Relaxed point defects in SnCd30S11Se21 (Cm)

Each is one defect in a periodic cell, named by the atoms that it adds and removes. Nearby atoms may have rearranged, and its site needn't be the most stable one. Unless it was free, the lattice is the bulk crystal's, which may come from another functional.

One interstitial Ag atom (AgCd30S11Se21Sn, net moment 0.8 μB), relaxed in r2SCAN+rVV10 with the lattice free:
64
Lattice="8.5096 8.5129 -0.0123 17.0191 0 -0.0245 17.0323 17.0258 -12.0698" pbc="T T T"
Cd 25.586 21.179 -12.054
Cd 34.095 21.318 -12.066
Sn 17.089 16.992 -12.044
Ag 21.079 16.992 -11.981
Se 23.353 16.992 -10.633
Se 27.698 16.992 -10.556
Se 31.951 21.225 -10.561
Se 36.244 21.227 -10.568
Se 27.734 21.27 -10.556
S 19.073 16.992 -10.478
Se 31.904 16.992 -10.495
Se 23.441 21.272 -10.548
Cd 23.466 14.919 -9.077
Cd 23.466 19.065 -9.077
Cd 19.084 14.886 -9
Cd 27.794 14.851 -9.01
Cd 27.794 19.133 -9.01
Cd 36.103 19.098 -9.025
Cd 14.923 14.806 -8.903
Cd 31.942 19.178 -8.927
Se 21.29 14.827 -7.559
Se 12.78 10.644 -7.546
Se 17.1 10.649 -7.521
S 21.339 10.582 -7.494
S 25.538 10.593 -7.514
Se 25.61 14.822 -7.533
S 17.028 14.878 -7.502
S 29.848 14.889 -7.506
Cd 21.318 16.992 -6.058
Cd 29.827 16.992 -6.074
Cd 34.008 16.992 -6.122
Cd 21.315 12.673 -6.028
Cd 25.567 12.664 -6.021
Cd 12.805 12.798 -6.016
Cd 17.057 12.807 -6.009
Cd 25.651 16.992 -6.039
Se 10.623 8.479 -4.565
Se 14.967 8.479 -4.552
S 19.245 8.479 -4.598
S 23.43 8.479 -4.626
S 19.188 12.699 -4.616
S 23.444 12.687 -4.609
S 14.934 12.784 -4.597
S 27.698 12.772 -4.628
Cd 6.404 6.379 -3.175
Cd 19.193 6.365 -3.182
Cd 19.193 10.594 -3.182
Cd 23.423 10.58 -3.199
Cd 10.79 6.255 -3.139
Cd 14.894 6.259 -3.105
Cd 10.79 10.703 -3.139
Cd 14.894 10.7 -3.105
Se 8.571 6.302 -1.595
Se 17.079 6.35 -1.614
Se 21.325 6.352 -1.618
Se 17.079 10.608 -1.614
Se 21.325 10.606 -1.618
Se 25.59 10.657 -1.619
Se 12.814 6.401 -1.541
Se 12.814 10.557 -1.541
Cd 4.301 4.186 -0.074
Cd 12.811 4.259 -0.087
Cd 21.258 8.479 -0.086
Cd 16.989 8.479 -0.034
